Relaxed surfaces of Gd3Si2B2 (Immm)

Miller indices refer to the conventional cell with roughly a = 3.5 Å, b = 16.3 Å, c = 4.2 Å. A slab's termination, or an adsorbate's site, needn't be the most stable one. Unless it was free, the lattice is the bulk crystal's, which may come from another functional.

A (010) slab (4 B, 6 Gd and 4 Si atoms, net moment 44.7 μB), relaxed in r2SCAN:
14
Lattice="3.5973 0 0 0 4.176 0 0 0 29.7919" pbc="T T F"
Gd 0 2.088 7.778
Si 1.799 0 8.698
B 0 0 9.871
Gd 1.799 2.088 10.739
B 0 0 11.635
Si 1.799 0 12.808
Gd 0 2.088 13.777
Gd 1.799 0 16.015
Si 0 2.088 16.984
B 1.799 2.088 18.157
Gd 0 0 19.053
B 1.799 2.088 19.921
Si 0 2.088 21.094
Gd 1.799 0 22.014
